Relaxed crystal structures

ReFe4Ir (Cmmm), relaxed in r2SCAN:
{"group": "Cmmm", "cell": {"a": 4.175, "b": 8.711, "c": 4.168}, "sites": [["Re", "2a", 0, 0, 0], ["Fe", "4i", 0, 0.3288, 0], ["Fe", "4j", 0, 0.1709, 0.5], ["Ir", "2c", 0.5, 0, 0.5]]}
